Relaxed point defects in K4BeAs2 (R-3m)

Each is one defect in a periodic cell, named by the atoms that it adds and removes. Nearby atoms may have rearranged, and its site needn't be the most stable one. Unless it was free, the lattice is the bulk crystal's, which may come from another functional.

One As vacancy (As15Be8K32, charge -1, atomic moments summing to 0.7 μB), relaxed in r2SCAN+rVV10:
55
Lattice="-5.6303 -9.7519 0 -11.2605 0 0 -5.6303 -3.2506 -17.1536" pbc="T T T"
Be -16.887 -3.266 -17.127
K -16.893 -9.752 -16.123
K -8.399 -4.847 -16.078
K -11.269 -9.728 -16.023
K -14.045 -4.901 -16.004
As -14.104 -8.148 -15.142
As -8.414 -8.09 -15.11
As -11.207 -3.237 -15.114
K -19.726 -11.401 -13.913
K -14.093 -11.29 -13.921
K -16.817 -6.553 -13.921
K -11.303 -6.523 -13.913
K -14.027 -8.097 -11.816
K -8.494 -8.144 -11.794
K -11.301 -3.287 -11.797
K -5.587 -3.23 -11.747
As -19.677 -11.359 -10.602
As -14.115 -11.395 -10.614
As -16.928 -6.529 -10.614
As -11.245 -6.494 -10.597
K -16.897 -9.757 -9.687
K -11.264 -9.766 -9.729
K -14.09 -4.873 -9.737
K -8.45 -4.88 -9.659
Be -5.65 -6.521 -8.551
Be -8.47 -1.633 -8.55
Be -19.678 -11.36 -8.542
Be -11.25 -6.496 -8.539
K -14.068 -8.121 -7.514
K -8.446 -8.132 -7.508
K -11.267 -3.25 -7.51
K -5.612 -3.242 -7.495
As -11.255 -6.499 -6.476
As -5.619 -6.49 -6.487
As -8.432 -1.622 -6.486
As -2.816 -1.628 -6.475
K -16.902 -9.755 -5.389
K -11.256 -9.75 -5.37
K -14.071 -4.874 -5.369
K -8.445 -4.877 -5.373
K -11.248 -6.496 -3.216
K -5.634 -6.508 -3.209
K -8.455 -1.624 -3.204
K -2.807 -1.62 -3.216
As -11.266 -9.754 -2.086
As -14.078 -4.88 -2.082
As -8.436 -4.871 -2.11
As -16.927 -9.76 -2.049
K -14.091 -8.14 -1.132
K -8.443 -8.114 -1.121
K -11.243 -3.25 -1.12
K -5.639 -3.254 -1.083
Be -11.238 -9.743 -0.023
Be -14.058 -4.861 -0.02
Be -8.467 -4.889 -0.045

One Be vacancy (As16Be7K32, charge -1, atomic moments summing to 0.5 μB), relaxed in r2SCAN+rVV10:
55
Lattice="-5.6303 -9.7519 0 -11.2605 0 0 -5.6303 -3.2506 -17.1536" pbc="T T T"
K -11.25 -9.865 -16.175
K -14.163 -4.818 -16.17
K -8.331 -4.813 -16.184
K -16.886 -9.751 -16.11
As -5.611 -3.246 -15.163
As -14.06 -8.124 -15.095
As -8.439 -8.119 -15.096
As -11.247 -3.255 -15.095
K -19.737 -11.397 -13.978
K -14.03 -11.403 -13.978
K -16.888 -6.454 -13.978
K -11.257 -6.504 -14.01
K -5.627 -3.251 -11.872
K -14.081 -8.132 -11.822
K -8.438 -8.131 -11.82
K -11.259 -3.245 -11.82
As -19.704 -11.377 -10.641
As -14.089 -11.378 -10.641
As -16.898 -6.513 -10.641
As -11.266 -6.505 -10.646
K -11.265 -9.763 -9.674
K -14.087 -4.877 -9.674
K -8.444 -4.877 -9.67
K -16.894 -9.754 -9.637
Be -16.89 -6.502 -8.578
Be -11.259 -6.503 -8.579
Be -14.074 -1.627 -8.578
Be -8.444 -1.627 -8.578
K -14.076 -8.128 -7.488
K -8.432 -8.129 -7.483
K -11.254 -3.241 -7.483
K -5.624 -3.25 -7.518
As -11.253 -6.5 -6.512
As -5.621 -6.492 -6.515
As -8.431 -1.627 -6.515
As -2.814 -1.628 -6.514
K -16.892 -9.753 -5.282
K -11.26 -9.76 -5.336
K -14.081 -4.874 -5.336
K -8.438 -4.874 -5.335
K -5.63 -6.551 -3.178
K -8.489 -1.602 -3.178
K -2.781 -1.607 -3.179
K -11.261 -6.503 -3.15
As -11.272 -9.75 -2.062
As -14.079 -4.887 -2.062
As -8.458 -4.882 -2.063
As -16.908 -9.76 -1.989
K -14.186 -8.192 -0.973
K -8.358 -8.186 -0.988
K -5.633 -3.254 -1.043
K -11.268 -3.142 -0.984
Be -14.074 -4.878 -0.002
Be -8.444 -4.878 -0.002
Be -5.629 -0.001 -0.002

One interstitial As atom (As17Be8K32, charge +1), relaxed in r2SCAN+rVV10:
57
Lattice="-5.6303 -9.7519 0 -11.2605 0 0 -5.6303 -3.2506 -17.1536" pbc="T T T"
Be -5.667 -3.301 -17.147
Be -14.17 -8.205 -16.923
K -16.883 -9.755 -16.126
K -8.473 -4.902 -16.124
K -11.288 -9.737 -16.046
K -14.071 -4.916 -16.033
As -8.406 -8.115 -15.111
As -5.643 -3.251 -15.085
As -11.227 -3.22 -15.102
As -14.04 -8.103 -14.871
K -19.677 -11.354 -14.034
K -11.196 -6.464 -13.99
K -14.067 -11.344 -13.929
K -16.87 -6.503 -13.938
K -8.35 -8.036 -11.856
K -5.603 -3.221 -11.874
K -11.138 -3.194 -11.85
K -13.908 -8.023 -11.704
As -19.674 -11.343 -10.736
As -11.058 -6.368 -10.64
As -16.729 -6.443 -10.457
As -13.952 -11.247 -10.425
K -16.856 -9.722 -9.884
K -11.09 -9.575 -9.798
K -13.858 -4.8 -9.815
K -8.36 -4.82 -9.47
Be -19.423 -11.225 -8.688
Be -11.287 -6.527 -8.591
Be -5.62 -6.161 -8.448
Be -8.163 -1.78 -8.415
K -5.185 -2.986 -8.25
K -14.202 -8.172 -7.635
K -11.159 -3.385 -7.556
K -8.467 -8.013 -7.52
As -2.439 -1.438 -6.634
As -11.514 -6.684 -6.546
As -6.001 -5.951 -6.386
As -8.17 -2.251 -6.359
K -11.148 -9.981 -5.382
K -14.195 -4.691 -5.384
As -6.23 -3.609 -5.393
K -16.709 -9.807 -5.225
K -8.974 -5.215 -4.999
K -2.9 -1.708 -3.254
K -11.533 -6.714 -3.137
K -5.841 -6.45 -3.104
K -8.442 -1.917 -3.061
As -16.97 -9.855 -2.056
As -11.363 -9.889 -2.074
As -14.206 -4.97 -2.085
As -8.721 -5.094 -1.806
K -5.757 -3.373 -1.25
K -14.173 -8.218 -1.069
K -8.539 -8.287 -1.012
K -11.409 -3.326 -1.02
Be -2.879 -4.925 -0.021
Be -5.684 -0.067 -0.011

One interstitial As atom (As17Be8K32, charge +3), relaxed in r2SCAN+rVV10:
57
Lattice="-5.6303 -9.7519 0 -11.2605 0 0 -5.6303 -3.2506 -17.1536" pbc="T T T"
Be -19.55 -8.167 -17.054
Be -16.774 -3.359 -17.003
K -16.83 -9.817 -16.077
K -8.314 -4.88 -16.064
K -13.977 -4.814 -16.104
K -11.074 -9.816 -15.921
As -13.971 -8.127 -15.782
As -11.181 -3.247 -15.133
As -8.309 -8.11 -14.995
As -5.528 -3.258 -14.942
K -11.186 -6.464 -14.084
K -14.021 -11.402 -14.036
K -19.629 -11.383 -13.867
K -16.838 -6.447 -13.903
K -11.315 -3.174 -11.881
K -14.055 -8.049 -11.849
K -8.491 -8.09 -11.702
K -5.636 -3.152 -11.664
As -11.322 -6.407 -10.794
As -14.137 -11.245 -10.723
As -19.747 -11.306 -10.602
As -16.937 -6.416 -9.97
K -8.582 -4.748 -9.839
K -16.98 -9.725 -9.654
K -11.329 -9.629 -9.651
K -14.076 -4.754 -9.641
Be -14.186 -11.265 -8.665
Be -11.41 -6.454 -8.733
Be -8.564 -11.27 -8.545
Be -5.836 -6.119 -7.96
K -11.503 -3.138 -7.782
K -14.352 -8.02 -7.595
K -8.629 -8.04 -7.445
K -5.779 -3.019 -7.415
As -11.6 -6.506 -6.68
As -8.695 -1.459 -6.601
As -2.917 -1.54 -6.484
As -6.15 -6.26 -5.84
K -9.186 -4.605 -5.741
K -11.379 -9.754 -5.385
K -14.145 -4.758 -5.272
K -17.07 -9.798 -5.199
As -6.283 -4.358 -4.3
K -11.203 -6.686 -3.364
K -8.297 -1.645 -3.292
K -2.743 -1.74 -3.176
K -5.043 -6.998 -2.843
As -7.987 -5.215 -2.76
As -11.128 -9.813 -2.097
As -13.802 -5.019 -1.964
As -16.708 -10.042 -1.901
K -8.279 -8.246 -1.12
K -5.352 -3.275 -1.145
K -11.031 -3.427 -0.98
K -13.851 -8.28 -0.824
Be -8.018 -4.868 -0.641
Be -5.478 -0.053 -0.036

One interstitial As atom (As17Be8K32, charge -1), loosely relaxed in r2SCAN+rVV10:
57
Lattice="-5.6303 -9.7519 0 -11.2605 0 0 -5.6303 -3.2506 -17.1536" pbc="T T T"
Be -11.378 -12.938 -16.967
K -11.264 -9.324 -16.557
K -8.834 -5.075 -16.577
K -16.833 -9.781 -16.283
K -14.199 -4.816 -15.653
As -10.553 -11.965 -15.157
As -6.2 -4.372 -15.153
As -14.009 -8.171 -15.109
As -8.35 -8.167 -15.131
As -11.185 -3.259 -15.117
K -13.764 -11.542 -14.141
K -11.138 -6.553 -13.992
K -19.176 -11.112 -13.761
K -16.832 -7.084 -13.757
K -5.463 -3.344 -12.053
K -13.915 -8.263 -11.823
K -8.418 -8.135 -11.793
K -11.063 -3.31 -11.831
As -13.936 -11.456 -10.643
As -19.556 -11.43 -10.568
As -16.764 -6.612 -10.565
As -11.173 -6.544 -10.636
K -11.153 -9.839 -9.702
K -14.008 -4.903 -9.693
K -8.315 -4.915 -9.709
K -16.777 -9.819 -9.59
Be -11.226 -6.516 -8.571
Be -8.399 -1.65 -8.579
Be -16.85 -6.54 -8.511
Be -14.022 -1.637 -8.513
K -14.085 -8.117 -7.506
K -8.45 -8.117 -7.469
K -11.272 -3.245 -7.507
K -5.634 -3.246 -7.54
As -11.299 -6.475 -6.508
As -5.673 -6.469 -6.455
As -8.492 -1.597 -6.51
As -2.858 -1.601 -6.458
K -16.949 -9.727 -5.275
K -11.328 -9.727 -5.337
K -14.141 -4.84 -5.343
K -8.506 -4.834 -5.333
K -5.707 -6.535 -3.186
K -11.446 -6.398 -3.168
K -2.839 -1.55 -3.195
K -8.678 -1.497 -3.135
As -11.387 -9.634 -2.076
As -14.256 -4.783 -2.066
As -8.619 -4.845 -2.067
As -17.049 -9.676 -1.972
K -5.859 -3.122 -1.41
K -8.53 -8.091 -1.006
K -14.249 -8.136 -0.815
K -11.35 -3.106 -0.805
Be -11.383 -9.724 -0.01
Be -14.054 -4.891 -0.022
Be -8.522 -4.79 -0.002

One interstitial As atom (As17Be8K32, charge -3), relaxed in r2SCAN+rVV10:
57
Lattice="-5.6303 -9.7519 0 -11.2605 0 0 -5.6303 -3.2506 -17.1536" pbc="T T T"
Be -16.894 -12.905 -16.966
Be -19.621 -8.183 -16.969
Be -14.164 -8.181 -16.972
K -16.893 -9.756 -16.17
K -11.254 -9.67 -16.151
K -14 -4.917 -16.151
K -8.512 -4.918 -16.134
As -5.619 -3.247 -15.229
As -14.03 -8.103 -14.914
As -8.475 -8.101 -14.91
As -11.252 -3.292 -14.907
K -19.687 -11.367 -14.04
K -14.09 -11.364 -14.034
K -16.885 -6.521 -14.036
K -11.258 -6.501 -13.815
K -5.631 -3.25 -11.92
K -14.093 -8.136 -11.696
K -8.429 -8.139 -11.7
K -11.263 -3.23 -11.698
As -19.748 -11.4 -10.826
As -14.044 -11.4 -10.825
As -16.896 -6.459 -10.826
As -11.271 -6.505 -10.507
K -16.891 -9.754 -9.565
K -11.266 -9.84 -9.584
K -14.153 -4.837 -9.582
K -8.381 -4.839 -9.6
Be -19.621 -11.333 -8.767
Be -14.168 -11.33 -8.765
Be -16.893 -6.608 -8.767
Be -11.261 -6.506 -8.444
K -14.018 -8.104 -7.438
K -8.503 -8.106 -7.435
K -11.262 -3.322 -7.432
K -5.635 -3.263 -7.378
As -5.62 -6.677 -6.729
As -2.668 -1.554 -6.729
As -8.585 -1.543 -6.726
As -11.251 -6.508 -6.386
K -16.895 -9.764 -5.435
K -11.261 -9.971 -5.275
K -14.266 -4.775 -5.272
K -8.266 -4.779 -5.275
As -5.627 -3.265 -4.285
K -5.642 -6.301 -3.309
K -8.274 -1.743 -3.304
K -3.012 -1.745 -3.308
K -11.272 -6.517 -3.147
As -16.914 -9.769 -2.196
As -11.284 -9.599 -1.852
As -13.952 -4.979 -1.855
As -8.605 -4.972 -1.856
K -5.637 -3.261 -1.209
K -14.147 -8.174 -1.143
K -8.399 -8.169 -1.146
K -11.269 -3.196 -1.148
Be -16.899 -9.761 -0.138

One interstitial As atom (As17Be8K32, charge +2, atomic moments summing to 0.5 μB), relaxed in r2SCAN+rVV10:
57
Lattice="-5.6303 -9.7519 0 -11.2605 0 0 -5.6303 -3.2506 -17.1536" pbc="T T T"
Be -5.663 -3.298 -17.148
Be -14.129 -8.18 -16.982
K -16.894 -9.758 -16.11
K -8.464 -4.898 -16.108
K -11.252 -9.753 -16.036
K -14.069 -4.88 -16.021
As -8.396 -8.113 -15.108
As -5.636 -3.252 -15.086
As -11.22 -3.219 -15.1
As -14.038 -8.106 -14.935
K -19.672 -11.353 -14.019
K -11.181 -6.459 -13.994
K -14.052 -11.367 -13.93
K -16.875 -6.487 -13.935
K -8.349 -8.042 -11.851
K -5.587 -3.215 -11.873
K -11.143 -3.193 -11.849
K -13.904 -8.025 -11.723
As -19.669 -11.342 -10.72
As -11.067 -6.374 -10.655
As -13.947 -11.249 -10.403
As -16.724 -6.444 -10.427
K -16.861 -9.726 -9.894
K -11.085 -9.577 -9.807
K -13.853 -4.799 -9.826
K -8.376 -4.836 -9.519
Be -19.44 -11.234 -8.673
Be -11.292 -6.53 -8.607
Be -5.656 -6.15 -8.432
Be -8.164 -1.821 -8.408
K -5.182 -2.986 -8.245
K -14.192 -8.183 -7.688
K -11.184 -3.378 -7.579
K -8.479 -8.033 -7.536
As -11.53 -6.691 -6.563
As -2.491 -1.47 -6.611
As -5.993 -5.925 -6.356
As -8.138 -2.25 -6.336
K -11.148 -9.938 -5.367
K -14.153 -4.72 -5.37
As -6.306 -3.654 -5.367
K -16.752 -9.809 -5.236
K -9.054 -5.25 -5.025
K -11.561 -6.719 -3.152
K -2.89 -1.703 -3.234
K -5.792 -6.511 -3.075
K -8.474 -1.839 -3.035
As -16.968 -9.852 -2.058
As -11.359 -9.873 -2.07
As -14.198 -4.966 -2.08
As -8.681 -5.066 -1.875
K -5.721 -3.349 -1.225
K -8.525 -8.288 -1.003
K -14.173 -8.214 -1.044
K -11.406 -3.31 -1.009
Be -2.869 -4.922 -0.016
Be -5.677 -0.057 -0.007

One interstitial Be atom (As16Be9K32, charge +2), relaxed in r2SCAN+rVV10:
57
Lattice="-5.6303 -9.7519 0 -11.2605 0 0 -5.6303 -3.2506 -17.1536" pbc="T T T"
Be -19.499 -8.146 -17.014
Be -16.725 -3.346 -17.022
K -16.795 -9.787 -16.063
K -13.951 -4.864 -16.081
K -8.293 -4.912 -16.092
K -11.041 -9.823 -15.901
As -13.928 -8.152 -15.668
As -11.171 -3.242 -15.159
As -8.294 -8.136 -14.95
As -5.494 -3.288 -14.958
K -14 -11.425 -14.06
K -11.141 -6.459 -14.068
K -19.609 -11.379 -13.834
K -16.867 -6.454 -13.818
K -14.052 -8.085 -11.923
K -11.317 -3.163 -11.9
K -8.522 -8.081 -11.669
K -5.66 -3.118 -11.671
As -14.166 -11.25 -10.773
As -11.369 -6.402 -10.785
As -19.751 -11.298 -10.574
As -16.993 -6.389 -10.059
K -8.621 -4.722 -9.856
K -16.974 -9.684 -9.664
K -14.123 -4.752 -9.661
K -11.371 -9.628 -9.638
Be -14.2 -11.206 -8.71
Be -11.424 -6.403 -8.72
Be -8.603 -11.237 -8.517
Be -5.944 -6.269 -8.038
K -11.531 -3.043 -7.881
K -14.351 -7.92 -7.614
K -8.652 -8.003 -7.376
K -5.812 -3.061 -7.374
As -11.579 -6.384 -6.661
As -8.672 -1.335 -6.65
As -2.962 -1.498 -6.454
As -5.928 -6.281 -5.928
K -9.262 -4.352 -5.729
K -11.392 -9.631 -5.429
K -17.054 -9.753 -5.261
K -14.113 -4.668 -5.262
Be -7.013 -5.66 -4.28
K -11.181 -6.65 -3.32
K -8.247 -1.565 -3.318
K -2.647 -1.681 -3.152
K -4.737 -6.995 -2.885
As -8.114 -5.032 -2.646
As -11.075 -9.821 -2.126
As -16.628 -9.977 -1.927
As -13.716 -4.93 -1.92
K -8.221 -8.246 -1.218
K -5.382 -3.32 -1.209
K -10.944 -3.387 -0.973
K -13.758 -8.263 -0.685
Be -8.094 -5.034 -0.535
Be -5.428 -0.067 -0.062

As in place of one K atom (As17Be8K31, charge +2), loosely relaxed in r2SCAN+rVV10:
56
Lattice="-5.6303 -9.7519 0 -11.2605 0 0 -5.6303 -3.2506 -17.1536" pbc="T T T"
Be -14.085 -8.131 -17.115
Be -8.438 -8.13 -17.109
Be -11.261 -3.242 -17.11
K -16.887 -9.748 -16.062
K -11.249 -9.738 -16.034
K -14.059 -4.875 -16.037
K -8.445 -4.878 -16.026
As -14.062 -8.122 -15.057
As -8.439 -8.121 -15.051
As -11.25 -3.251 -15.051
As -5.62 -3.248 -15.137
K -19.695 -11.374 -13.982
K -14.083 -11.372 -13.979
K -16.887 -6.513 -13.985
K -11.26 -6.503 -13.952
K -8.524 -8.078 -11.851
K -13.987 -8.077 -11.846
K -11.256 -3.348 -11.846
K -5.626 -3.251 -11.73
As -19.631 -11.331 -10.614
As -14.168 -11.332 -10.61
As -16.902 -6.6 -10.615
As -11.257 -6.504 -10.586
K -16.89 -9.752 -10.152
K -11.26 -9.844 -9.635
K -14.154 -4.833 -9.635
K -8.366 -4.83 -9.635
Be -5.627 -6.2 -8.629
Be -8.163 -1.788 -8.63
Be -3.048 -1.763 -8.619
Be -11.274 -6.505 -8.54
K -8.518 -8.074 -7.859
K -14.034 -8.111 -7.773
K -11.245 -3.324 -7.811
As -5.559 -3.241 -7.41
As -5.62 -5.674 -6.594
As -7.678 -2.066 -6.604
As -3.447 -2 -6.568
As -11.267 -6.508 -6.479
K -17.082 -9.743 -5.263
K -11.251 -9.633 -5.236
K -13.966 -4.939 -5.233
K -8.556 -4.95 -5.239
K -11.276 -6.509 -3.094
K -5.631 -6.358 -3.093
K -8.341 -1.69 -3.112
K -2.954 -1.709 -3.058
As -16.909 -9.753 -2.14
As -11.274 -9.752 -2.017
As -14.082 -4.882 -2.015
As -8.46 -4.878 -2.023
K -14.088 -8.132 -1.037
K -8.449 -8.127 -1.032
K -11.263 -3.249 -1.036
K -5.643 -3.251 -0.903
Be -16.894 -9.751 -0.053

As in place of one K atom (As17Be8K31, charge -2), relaxed in r2SCAN+rVV10:
56
Lattice="-5.6303 -9.7519 0 -11.2605 0 0 -5.6303 -3.2506 -17.1536" pbc="T T T"
Be -5.641 -3.257 -16.981
K -11.257 -9.769 -16.066
K -14.087 -4.866 -16.064
K -8.407 -4.856 -16.1
K -16.879 -9.746 -16.04
As -8.424 -8.098 -15.168
As -11.222 -3.25 -15.165
As -14.069 -8.126 -15.117
As -5.607 -3.239 -14.921
K -11.252 -6.498 -13.961
K -19.693 -11.37 -13.917
K -14.031 -11.396 -13.832
K -16.885 -6.456 -13.836
K -8.391 -8.135 -11.775
K -11.238 -3.201 -11.771
K -14.115 -8.153 -11.7
K -5.509 -3.182 -11.343
As -19.507 -11.264 -10.729
As -11.237 -6.493 -10.749
As -14.123 -11.349 -10.589
As -16.89 -6.551 -10.593
K -11.26 -9.851 -9.585
K -14.152 -4.833 -9.605
K -8.368 -4.829 -9.584
K -16.966 -9.788 -9.241
Be -11.304 -6.525 -8.693
Be -3.105 -1.797 -8.666
Be -5.65 -6.503 -8.514
Be -8.468 -1.636 -8.509
K -8.559 -8.142 -7.578
K -11.341 -3.329 -7.566
K -14.138 -8.157 -7.521
As -4.649 -2.712 -7.443
As -11.34 -6.546 -6.636
As -5.722 -6.857 -6.486
As -8.801 -1.516 -6.481
As -2.597 -1.488 -6.506
K -7.903 -4.561 -5.671
K -11.363 -10.06 -5.603
K -14.377 -4.828 -5.582
K -17.005 -9.817 -5.188
K -11.229 -6.491 -3.448
K -2.892 -1.667 -3.287
K -5.678 -6.578 -3.245
K -8.536 -1.624 -3.241
As -11.319 -9.774 -2.142
As -14.125 -4.913 -2.146
As -8.455 -4.879 -2.104
As -16.953 -9.785 -1.889
K -14.077 -8.124 -1.122
K -8.521 -8.126 -1.119
K -11.3 -3.314 -1.122
K -5.648 -3.261 -1.106
Be -2.836 -4.879 -0.08
Be -5.644 -0.017 -0.077
Be -8.442 -4.874 -0.035

As in place of one K atom (As17Be8K31, charge -4), relaxed in r2SCAN+rVV10:
56
Lattice="-5.6303 -9.7519 0 -11.2605 0 0 -5.6303 -3.2506 -17.1536" pbc="T T T"
Be -16.918 -12.946 -17.05
K -14.034 -4.825 -16.204
K -8.546 -4.825 -16.151
K -11.296 -9.725 -15.668
As -5.65 -3.297 -15.665
K -16.916 -9.797 -15.263
As -14.138 -7.976 -15.234
As -8.444 -7.989 -15.198
As -11.3 -3.312 -14.989
K -16.9 -6.161 -13.965
K -11.296 -6.505 -13.825
K -20.401 -12.192 -13.308
K -13.336 -12.213 -13.261
K -14.074 -8.204 -11.962
K -8.503 -8.182 -11.958
K -11.288 -3.081 -11.753
As -5.548 -4.298 -11.297
As -16.894 -6.759 -10.763
As -11.236 -6.51 -10.513
As -14.432 -11.174 -10.392
As -19.401 -11.137 -10.413
K -11.279 -10.185 -10.337
K -8.347 -4.729 -9.907
K -14.092 -4.751 -9.783
K -16.892 -9.522 -9.364
Be -5.624 -6.438 -8.714
Be -11.242 -6.414 -8.456
Be -14.177 -11.293 -8.383
Be -8.351 -11.276 -8.398
K -13.933 -8.111 -7.762
K -8.577 -8.093 -7.795
K -5.625 -3.13 -7.825
K -11.246 -3.187 -7.586
As -5.619 -6.446 -6.662
As -11.269 -6.424 -6.39
As -2.862 -1.606 -6.358
As -8.376 -1.585 -6.346
K -16.89 -9.702 -5.661
K -8.416 -4.835 -5.453
K -14.112 -4.842 -5.424
K -11.25 -9.703 -5.319
K -5.635 -6.473 -3.321
K -8.447 -1.59 -3.162
K -2.827 -1.592 -3.158
K -11.284 -6.483 -3.077
As -16.897 -9.686 -2.556
As -8.421 -4.857 -2.193
As -14.133 -4.85 -2.162
As -11.269 -9.765 -1.957
K -11.275 -3.254 -0.988
K -5.651 -3.318 -0.959
K -14.14 -8.028 -0.832
K -8.421 -8.034 -0.848
Be -16.911 -9.753 -0.537
Be -14.03 -4.815 -0.1
Be -8.538 -4.823 -0.132

As in place of one K atom (As17Be8K31, charge +1, atomic moments summing to 0.5 μB), loosely relaxed in r2SCAN+rVV10:
56
Lattice="-5.6303 -9.7519 0 -11.2605 0 0 -5.6303 -3.2506 -17.1536" pbc="T T T"
Be -14.086 -8.131 -17.134
Be -8.446 -8.129 -17.129
Be -11.264 -3.247 -17.131
K -11.252 -9.744 -16.058
K -14.065 -4.874 -16.063
K -16.887 -9.749 -16.045
K -8.442 -4.876 -16.046
As -5.622 -3.247 -15.157
As -14.059 -8.12 -15.074
As -8.443 -8.118 -15.07
As -11.249 -3.255 -15.071
K -19.708 -11.381 -13.977
K -14.074 -11.377 -13.964
K -16.888 -6.501 -13.973
K -11.26 -6.502 -13.935
K -13.998 -8.078 -11.802
K -8.512 -8.094 -11.827
K -11.27 -3.33 -11.815
K -5.625 -3.25 -11.688
As -19.642 -11.335 -10.687
As -14.166 -11.33 -10.657
As -16.899 -6.596 -10.673
As -11.245 -6.5 -10.569
K -16.901 -9.752 -10.007
K -8.323 -4.811 -9.558
K -11.239 -9.897 -9.539
K -14.195 -4.787 -9.53
Be -5.633 -6.304 -8.659
Be -8.217 -1.76 -8.659
Be -2.893 -1.67 -8.653
Be -11.296 -6.507 -8.523
K -8.506 -8.065 -7.795
K -11.222 -3.291 -7.716
K -14.091 -8.149 -7.617
As -5.545 -3.265 -7.228
As -5.644 -5.868 -6.608
As -7.772 -2.033 -6.626
As -3.143 -1.813 -6.58
As -11.298 -6.511 -6.457
K -17.212 -9.755 -5.332
K -11.193 -9.695 -5.284
K -8.524 -4.952 -5.273
K -14.02 -4.858 -5.281
K -5.635 -6.395 -3.164
K -8.379 -1.674 -3.198
K -11.288 -6.508 -3.125
K -2.931 -1.696 -3.118
As -16.917 -9.757 -2.156
As -11.286 -9.76 -2.04
As -14.096 -4.885 -2.036
As -8.463 -4.878 -2.044
K -14.097 -8.138 -1.057
K -8.456 -8.132 -1.053
K -11.27 -3.25 -1.058
K -5.65 -3.253 -0.952
Be -16.9 -9.754 -0.073

As in place of one K atom (As17Be8K31, charge -1, atomic moments summing to 0.5 μB), relaxed in r2SCAN+rVV10:
56
Lattice="-5.6303 -9.7519 0 -11.2605 0 0 -5.6303 -3.2506 -17.1536" pbc="T T T"
Be -5.645 -3.259 -17.011
K -11.25 -9.765 -16.059
K -16.886 -9.749 -16.058
K -14.082 -4.861 -16.058
K -8.413 -4.859 -16.073
As -8.423 -8.104 -15.158
As -11.227 -3.245 -15.158
As -14.068 -8.125 -15.123
As -5.604 -3.238 -14.951
K -11.252 -6.497 -13.963
K -19.689 -11.368 -13.92
K -14.047 -11.387 -13.871
K -16.885 -6.473 -13.873
K -14.109 -8.147 -11.767
K -8.403 -8.135 -11.795
K -11.244 -3.209 -11.793
K -5.556 -3.207 -11.505
As -19.572 -11.3 -10.7
As -11.24 -6.491 -10.721
As -14.127 -11.344 -10.614
As -16.892 -6.558 -10.618
K -11.286 -9.84 -9.627
K -14.162 -4.857 -9.645
K -8.351 -4.819 -9.609
K -16.949 -9.783 -9.364
Be -11.302 -6.524 -8.666
Be -3.114 -1.803 -8.653
Be -5.653 -6.523 -8.546
Be -8.484 -1.633 -8.542
K -14.134 -8.16 -7.615
K -8.538 -8.109 -7.616
K -11.313 -3.333 -7.597
As -4.615 -2.697 -7.255
As -11.335 -6.547 -6.605
As -5.692 -6.799 -6.505
As -8.738 -1.53 -6.501
As -2.627 -1.492 -6.517
K -7.952 -4.59 -5.584
K -11.431 -9.927 -5.48
K -14.295 -4.954 -5.47
K -16.942 -9.778 -5.209
K -11.206 -6.477 -3.389
K -5.691 -6.571 -3.219
K -2.893 -1.669 -3.21
K -8.538 -1.639 -3.218
As -11.318 -9.768 -2.136
As -14.118 -4.916 -2.136
As -8.455 -4.88 -2.106
As -16.967 -9.793 -1.923
K -14.087 -8.131 -1.116
K -8.522 -8.126 -1.064
K -11.298 -3.316 -1.066
K -5.648 -3.261 -1.079
Be -2.835 -4.883 -0.07
Be -5.647 -0.014 -0.069
Be -8.44 -4.873 -0.039

As in place of one K atom (As17Be8K31, charge -3, atomic moments summing to 0.4 μB), relaxed in r2SCAN+rVV10:
56
Lattice="-5.6303 -9.7519 0 -11.2605 0 0 -5.6303 -3.2506 -17.1536" pbc="T T T"
Be -16.912 -12.957 -17.019
K -14.039 -4.822 -16.234
K -8.529 -4.812 -16.2
K -11.287 -9.731 -15.683
As -5.645 -3.302 -15.638
K -16.92 -9.788 -15.271
As -14.143 -7.966 -15.218
As -8.436 -7.961 -15.192
As -11.289 -3.317 -14.958
K -16.905 -6.169 -13.974
K -11.308 -6.526 -13.842
K -20.393 -12.22 -13.302
K -13.323 -12.229 -13.243
K -8.538 -8.204 -11.952
K -14.07 -8.192 -11.94
K -11.297 -3.102 -11.707
As -5.524 -4.357 -11.278
As -16.938 -6.813 -10.791
As -11.245 -6.491 -10.546
As -14.437 -11.172 -10.403
As -19.421 -11.147 -10.432
K -11.282 -10.144 -10.296
K -8.344 -4.733 -9.865
K -14.086 -4.754 -9.716
K -16.911 -9.544 -9.344
Be -16.89 -6.439 -8.752
Be -11.245 -6.426 -8.49
Be -14.176 -11.289 -8.396
Be -8.355 -11.278 -8.415
K -13.95 -8.115 -7.757
K -8.565 -8.093 -7.776
K -5.621 -3.121 -7.826
K -11.24 -3.189 -7.566
As -5.609 -6.415 -6.695
As -11.265 -6.427 -6.423
As -8.368 -1.594 -6.356
As -2.856 -1.602 -6.371
K -16.885 -9.689 -5.642
K -8.413 -4.837 -5.452
K -14.105 -4.836 -5.431
K -11.248 -9.703 -5.329
K -5.633 -6.466 -3.339
K -8.455 -1.578 -3.174
K -2.819 -1.582 -3.178
K -11.275 -6.478 -3.125
As -16.897 -9.68 -2.531
As -8.432 -4.85 -2.177
As -14.118 -4.848 -2.153
As -11.272 -9.745 -1.929
K -5.646 -3.314 -0.979
K -11.274 -3.24 -0.995
K -14.148 -8.029 -0.857
K -8.415 -8.03 -0.867
Be -16.91 -9.738 -0.508
Be -14.048 -4.804 -0.089
Be -8.514 -4.812 -0.113
